Relaxed point defects in TaPO5 (Pnma)

Each is one defect in a periodic cell, named by the atoms that it adds and removes. Nearby atoms may have rearranged, and its site needn't be the most stable one. Unless it was free, the lattice is the bulk crystal's, which may come from another functional.

Hf in place of one Ta atom (HfO80P16Ta15, charge +1), loosely relaxed in r2SCAN:
112
Lattice="0 10.7319 6.7211 0 10.7319 -6.7211 -11.3279 0 6.7211" pbc="T T T"
O -0.93 12.077 -4.358
O -3.253 12.074 -3.468
P -1.742 6.712 -3.17
P -1.769 12.075 -3.097
O -1.503 7.99 -2.402
O -1.501 16.164 -2.4
O -1.36 5.485 -2.302
O -1.465 10.822 -2.284
O -1.468 13.332 -2.286
Ta -0.741 3.983 -1.234
O -4.73 9.4 -1.128
Ta -0.737 9.37 -1.105
O -4.727 14.757 -1.131
Ta -0.737 14.779 -1.103
O -7.113 10.814 -1.023
O -0.182 2.1 -0.262
O -2.41 3.976 -0.227
O -2.444 9.377 -0.16
P -7.414 12.073 -0.227
O -2.444 14.771 -0.157
O -0.083 7.868 -0.085
O -0.084 16.281 -0.084
P -3.886 4.023 0.213
P -3.94 9.394 0.178
O -8.868 12.079 0.186
P -3.941 14.76 0.178
O -4.177 2.776 1.019
O -4.126 5.295 1.007
O -4.256 8.137 0.966
O -4.242 10.647 0.972
O -4.25 13.51 0.973
O -4.253 16.02 0.962
O -4.128 18.861 1.01
O -6.596 6.692 1.126
O -6.581 12.069 1.062
Hf -10.475 12.072 1.395
Ta -4.949 6.722 2.226
Ta -4.998 12.075 2.202
O -0.924 12.075 2.182
Ta -4.948 17.429 2.227
Ta -4.948 1.343 2.252
O -0.923 6.715 2.263
O -0.921 17.438 2.265
O -9.894 10.458 2.355
O -9.889 13.682 2.363
O -9.825 7.977 2.508
O -3.245 12.074 3.091
O -3.214 6.825 3.189
P -9.564 9.27 3.249
O -3.211 17.322 3.189
O -5.694 2.692 3.344
P -9.564 14.875 3.252
O -5.625 5.366 3.356
O -5.657 8.044 3.377
O -5.675 10.728 3.362
P -1.773 12.077 3.442
O -5.677 13.42 3.362
O -5.657 16.104 3.376
O -5.623 18.784 3.358
O -8.116 4.117 3.534
P -1.744 6.706 3.549
O -8.095 9.355 3.622
O -8.095 14.797 3.624
O -1.484 10.806 4.235
O -1.487 13.352 4.229
O -10.422 4.002 4.422
O -1.366 7.937 4.415
Ta -6.378 4.039 4.486
O -10.413 9.337 4.51
Ta -6.345 9.385 4.523
O -10.413 14.807 4.514
Ta -6.345 14.763 4.523
Ta -6.378 20.11 4.486
Ta -0.742 9.432 5.486
O -7.103 2.598 5.697
O -4.725 9.377 5.655
O -7.082 10.815 5.743
O -7.079 13.327 5.74
O -4.725 14.774 5.655
O -7.09 18.689 5.749
O -7.092 5.455 5.752
O -7.117 7.967 5.764
O -7.117 16.177 5.767
O -2.409 9.442 6.493
O -0.174 11.316 6.456
P -7.378 12.072 6.534
P -7.406 17.44 6.549
P -7.406 6.706 6.55
O -11.239 5.037 6.843
O -11.283 10.667 6.753
O -11.284 13.481 6.755
O -11.239 19.111 6.842
O -8.899 6.674 6.917
P -3.886 9.397 6.933
O -8.867 12.074 6.891
O -8.899 17.474 6.916
O -4.175 10.648 7.735
Ta -10.629 6.641 7.829
O -6.595 6.723 7.847
Ta -10.574 12.073 7.837
O -6.564 12.073 7.823
Ta -10.628 17.505 7.829
O -9.96 8.182 9.002
O -9.963 15.96 8.999
O -9.829 10.684 9.101
O -9.825 13.457 9.105
O -9.831 5.432 9.228
P -9.584 9.384 9.846
P -9.584 14.76 9.846
O -5.695 10.725 10.065
O -8.116 9.3 10.254
O -10.422 9.411 11.143

Hf in place of one Ta atom (HfO80P16Ta15, atomic moments summing to 0.9 μB), loosely relaxed in r2SCAN:
112
Lattice="0 10.7319 6.7211 0 10.7319 -6.7211 -11.3279 0 6.7211" pbc="T T T"
O -0.984 12.077 -4.436
O -3.269 12.07 -3.472
P -1.772 12.072 -3.154
O -1.466 5.481 -2.385
O -1.471 7.986 -2.383
O -1.47 16.163 -2.381
O -1.457 10.822 -2.339
O -1.463 13.322 -2.335
Ta -0.731 4.015 -1.158
O -4.719 9.375 -1.131
Ta -0.728 9.392 -1.141
O -4.719 14.776 -1.131
Ta -0.73 14.75 -1.141
O -7.054 10.817 -1.005
O -2.444 4.07 -0.198
O -2.438 9.391 -0.178
P -7.403 12.071 -0.216
O -2.439 14.751 -0.177
O -0.046 2.687 -0.058
O -0.032 8.028 -0.002
O -0.035 16.12 -0.006
O -8.869 12.071 0.117
P -3.915 4.019 0.194
P -3.925 9.388 0.175
P -3.926 14.761 0.175
O -4.167 2.768 1.013
O -4.264 5.279 0.964
O -4.232 8.135 0.973
O -4.24 10.645 0.962
O -4.247 13.508 0.966
O -4.226 16.019 0.969
O -4.265 18.876 0.97
O -6.617 6.745 1.131
O -6.597 12.068 1.089
Hf -10.57 12.071 1.212
Ta -4.948 1.341 2.231
Ta -4.964 6.71 2.218
Ta -4.988 12.073 2.204
Ta -4.962 17.437 2.218
O -0.909 6.681 2.256
O -0.915 12.071 2.255
O -0.905 17.465 2.258
O -9.853 8.075 2.394
O -9.849 10.571 2.397
O -9.839 13.559 2.404
O -3.222 6.678 3.124
O -3.239 12.071 3.123
O -3.219 17.469 3.121
P -9.567 9.331 3.203
P -9.567 14.805 3.204
O -5.684 2.691 3.334
O -5.684 10.729 3.346
O -5.686 13.413 3.346
O -5.675 5.374 3.353
O -5.623 8.052 3.38
O -5.62 16.091 3.379
O -5.675 18.768 3.355
P -1.752 6.686 3.53
P -1.769 12.074 3.521
P -1.75 17.461 3.531
O -8.113 4.032 3.569
O -8.094 9.31 3.602
O -8.095 14.839 3.603
O -1.465 7.937 4.332
O -1.485 10.822 4.334
O -1.489 13.332 4.326
O -10.435 4.034 4.424
Ta -6.371 4.026 4.49
O -10.41 9.329 4.478
Ta -6.357 9.386 4.505
O -10.411 14.805 4.479
Ta -6.356 14.758 4.504
Ta -6.371 20.119 4.489
O -4.736 9.447 5.625
Ta -0.732 9.397 5.563
O -4.735 14.697 5.627
O -7.052 2.593 5.719
O -7.113 5.443 5.74
O -7.129 10.814 5.72
O -7.13 13.325 5.715
O -7.109 18.697 5.737
O -7.058 7.953 5.766
O -7.055 16.186 5.771
P -7.404 6.697 6.542
O -2.446 9.342 6.519
P -7.406 12.071 6.52
P -7.403 17.445 6.541
O -11.304 5.345 6.716
O -11.314 10.722 6.722
O -0.046 10.715 6.67
O -11.312 13.427 6.728
O -11.305 18.797 6.718
O -8.893 6.722 6.892
P -3.916 9.398 6.913
O -8.881 12.072 6.923
O -8.892 17.422 6.887
O -4.165 10.655 7.725
O -6.615 6.666 7.85
O -6.558 12.073 7.789
Ta -10.605 6.709 7.854
Ta -10.601 12.071 7.855
Ta -10.604 17.431 7.853
O -9.873 15.981 9.048
O -9.862 5.324 9.111
O -9.873 8.148 9.062
O -9.865 10.651 9.088
O -9.86 13.477 9.1
P -9.583 9.39 9.885
P -9.582 14.748 9.884
O -5.684 10.718 10.049
O -8.113 9.379 10.289
O -10.435 9.38 11.147

Hf in place of one Ta atom (HfO200P40Ta39, charge -1), loosely relaxed in r2SCAN:
280
Lattice="11.3279 -10.7319 6.7211 -11.3279 -10.7319 6.7211 0 -16.0979 -6.7211" pbc="T T T"
O -0.985 -14.755 -4.428
O 1.464 -18.757 -4.298
O 1.473 -16.249 -4.301
O -3.226 -20.127 -3.557
P 1.755 -17.492 -3.509
O 5.668 -21.462 -3.352
P -1.746 -20.126 -3.173
O 3.234 -17.503 -3.112
P -1.771 -14.758 -3.146
O -1.45 -21.381 -2.372
O -1.457 -18.872 -2.368
O -1.456 -10.652 -2.372
O 0.921 -22.812 -2.26
O -1.465 -16.013 -2.333
O -1.467 -13.507 -2.329
Ta -6.369 -22.806 -2.222
Ta 4.953 -22.802 -2.219
O 0.925 -17.493 -2.221
Ta 4.965 -17.445 -2.217
O 0.926 -12.025 -2.221
O -4.723 -22.785 -1.106
Ta -0.703 -22.802 -1.134
O 6.567 -22.815 -1.081
O -4.74 -17.438 -1.103
Ta -0.716 -17.44 -1.132
Ta -0.715 -12.076 -1.13
Ta -0.704 -6.703 -1.136
O -7.049 -24.235 -0.996
O 4.205 -24.233 -0.985
O -7.11 -21.378 -0.983
O 4.21 -21.377 -0.974
O 4.243 -18.867 -0.957
O 4.225 -16.01 -0.981
O 4.221 -13.5 -0.98
P -7.387 -25.488 -0.2
P 3.917 -25.488 -0.183
O -2.427 -22.799 -0.189
O 8.875 -22.789 -0.204
P -7.41 -20.126 -0.18
P 3.922 -20.122 -0.171
O -2.442 -17.452 -0.183
P 3.926 -14.756 -0.182
O -2.441 -12.07 -0.183
O -2.436 -6.707 -0.199
O 0.002 -26.829 0.004
O 0.003 -24.146 0.005
O 0.011 -21.464 0
O -0.019 -18.784 0.024
O 0.008 -16.105 0.01
O 0.008 -13.415 0.009
O -0.019 -10.736 0.025
O 0.005 -8.056 0
O 0.001 -5.38 0.002
O 0.005 -2.7 0.004
O -8.845 -25.489 0.154
O 2.438 -25.486 0.206
P -3.909 -22.799 0.187
P 7.41 -22.808 0.196
O 2.44 -20.109 0.204
P -3.921 -17.441 0.188
P 7.414 -17.443 0.193
O 2.447 -14.758 0.203
P -3.92 -12.075 0.188
O 2.438 -9.401 0.192
O -4.205 -26.922 0.984
O 7.126 -26.914 1.002
O -4.206 -24.055 0.984
O 7.124 -24.064 1.003
O 7.101 -21.556 0.999
O -4.206 -21.545 0.989
O -4.229 -18.694 0.987
O 7.113 -18.7 0.989
O -4.216 -16.184 0.984
O 7.109 -16.189 0.99
O -4.218 -13.33 0.987
O -4.223 -10.817 0.98
O -4.208 -7.966 0.978
O -6.552 -25.49 1.087
Ta 0.711 -25.486 1.139
O 4.747 -25.49 1.098
O -6.585 -20.133 1.108
Ta 0.71 -20.117 1.138
O 4.736 -20.135 1.123
O -6.586 -14.76 1.107
Ta 0.716 -14.757 1.136
O 4.749 -14.753 1.105
Ta 0.71 -9.391 1.134
O 4.732 -9.373 1.118
Ta 0.706 -4.015 1.128
Hf -10.58 -25.489 1.207
Ta -4.955 -25.489 2.221
Ta 6.381 -25.49 2.236
Ta -4.953 -20.123 2.229
Ta 6.377 -20.128 2.233
Ta -4.953 -14.757 2.228
Ta 6.382 -14.756 2.233
Ta -4.95 -9.389 2.226
O -0.917 -25.483 2.266
O -0.916 -20.13 2.269
O 10.399 -20.123 2.261
O -0.914 -14.758 2.264
O -0.915 -9.384 2.271
O -0.926 -4.029 2.262
O 1.456 -29.423 2.373
O 1.455 -26.913 2.377
O 1.455 -24.06 2.38
O -9.848 -24 2.422
O -9.868 -21.493 2.421
O 1.451 -21.549 2.378
O -9.879 -18.679 2.366
O 1.453 -18.696 2.385
O 1.456 -16.184 2.382
O 1.459 -13.335 2.382
O 1.457 -10.822 2.376
O 1.464 -7.981 2.387
O 1.447 -5.471 2.366
O -3.219 -30.838 3.143
P 1.747 -28.169 3.176
O -3.224 -25.484 3.16
O 8.058 -25.492 3.244
P -9.572 -22.755 3.212
P 1.745 -22.803 3.178
O -3.221 -20.114 3.161
O 8.101 -20.125 3.169
P -9.581 -17.436 3.172
P 1.748 -17.439 3.181
O -3.219 -14.76 3.158
O 8.106 -14.783 3.151
P 1.75 -12.075 3.176
O -3.22 -9.393 3.161
P 1.747 -6.714 3.173
O -5.652 -10.74 3.349
O -5.649 -29.514 3.367
O 5.663 -29.515 3.366
O -5.667 -26.832 3.359
O 5.643 -26.833 3.358
O -5.672 -24.148 3.358
O 5.642 -24.145 3.357
O -5.64 -21.466 3.371
O 5.665 -21.46 3.377
O -5.668 -18.785 3.365
O 5.665 -18.778 3.364
O -5.659 -16.103 3.361
O 5.657 -16.096 3.364
O -5.657 -13.421 3.362
O 5.674 -13.414 3.37
O 5.66 -10.73 3.364
O -5.651 -8.041 3.352
O 5.668 -8.045 3.369
O -5.66 -5.363 3.359
P -1.742 -30.847 3.546
P -1.742 -14.757 3.548
P 9.587 -14.766 3.546
O 3.223 -28.174 3.567
P -1.747 -25.483 3.551
O 3.221 -22.798 3.571
O -8.093 -22.736 3.608
P -1.745 -20.122 3.552
P 9.582 -20.126 3.55
O -8.101 -17.436 3.562
O 3.225 -17.441 3.569
O -8.095 -12.072 3.557
O 3.228 -12.076 3.565
P -1.744 -9.39 3.553
O 3.225 -6.707 3.567
O -1.453 -32.091 4.338
O -1.457 -29.577 4.333
O -1.456 -24.225 4.348
O -1.447 -18.865 4.348
O -1.449 -16.012 4.348
O 9.878 -16.035 4.331
O -1.449 -13.501 4.346
O 9.873 -13.522 4.339
O -1.453 -26.735 4.352
O -1.458 -21.377 4.354
O 9.88 -18.875 4.352
O -1.45 -10.646 4.351
O -1.455 -8.136 4.357
O 0.925 -33.525 4.45
O 0.919 -28.169 4.459
Ta 4.953 -28.174 4.499
Ta -6.363 -22.802 4.505
O 0.916 -22.805 4.462
Ta 4.952 -22.809 4.502
O -10.401 -17.438 4.462
Ta -6.377 -17.439 4.497
O 0.921 -17.438 4.466
Ta 4.956 -17.439 4.5
Ta -6.37 -12.071 4.497
O 0.923 -12.073 4.462
Ta 4.957 -12.071 4.501
Ta -0.704 -33.574 5.598
O -4.73 -28.172 5.623
Ta -0.71 -28.176 5.589
O -4.727 -22.817 5.622
Ta -0.709 -22.804 5.595
O 6.587 -22.813 5.619
O -4.74 -17.439 5.616
Ta -0.709 -17.441 5.593
O 6.588 -17.436 5.62
O -4.723 -12.087 5.61
Ta -0.705 -12.075 5.588
O 6.57 -12.057 5.636
Ta 10.626 -12.038 5.596
O 4.219 -29.6 5.747
O 4.218 -26.745 5.741
O 4.216 -24.233 5.744
O 4.218 -21.378 5.745
O -7.115 -18.863 5.744
O 4.22 -18.866 5.741
O -7.106 -16.009 5.739
O 4.215 -16.012 5.74
O -7.108 -13.499 5.738
O 4.218 -13.502 5.739
O -7.049 -10.642 5.723
O 4.203 -10.645 5.735
O -7.081 -21.374 5.76
O -2.435 -28.172 6.535
P 3.918 -25.491 6.541
O -2.433 -22.801 6.539
P -7.407 -20.119 6.544
P 3.922 -20.121 6.54
O -2.44 -17.444 6.523
P -7.407 -14.754 6.538
P 3.918 -14.757 6.538
O -2.429 -12.08 6.528
O 8.877 -12.092 6.516
O -0.027 -34.856 6.687
O 0.001 -32.178 6.724
O 0.001 -29.498 6.722
O 0.007 -26.821 6.713
O 0.001 -24.142 6.724
O 0.009 -21.458 6.717
O 0.006 -18.778 6.721
O -0.003 -16.095 6.723
O 0.011 -13.414 6.716
O 11.299 -10.753 6.684
O 2.441 -30.856 6.922
O 2.44 -25.492 6.918
P -3.913 -22.807 6.915
O 2.443 -20.117 6.919
P -3.92 -17.442 6.905
P 7.414 -17.439 6.906
O -8.884 -14.757 6.92
O 2.439 -14.753 6.917
P -3.911 -12.078 6.904
P 7.412 -12.071 6.915
O -4.207 -24.063 7.713
O -4.226 -21.551 7.706
O -4.221 -18.699 7.699
O -4.214 -16.189 7.706
O 7.116 -16.185 7.706
O -4.214 -13.333 7.701
O 7.1 -13.325 7.713
O 4.743 -20.117 7.828
O -6.581 -14.753 7.825
O 4.741 -14.759 7.826
Ta 0.702 -30.867 7.85
Ta 0.709 -25.491 7.86
Ta 0.715 -20.122 7.864
Ta 0.712 -14.757 7.863
Ta -4.947 -14.758 8.949
Ta 6.376 -14.757 8.948
O -0.919 -25.505 8.973
Ta -4.957 -20.119 8.952
O -0.918 -20.122 8.967
O -0.914 -14.736 8.976
O 1.459 -26.903 9.105
O 1.466 -24.059 9.081
O 1.461 -21.549 9.091
O 1.46 -18.69 9.092
O 1.467 -16.181 9.085
P 1.752 -22.808 9.893
O -3.228 -20.122 9.859
P 1.752 -17.434 9.896
P -1.75 -20.123 10.253
O 3.233 -17.437 10.281
O -1.47 -21.39 11.032
O -1.468 -18.859 11.036
O 0.926 -22.815 11.169
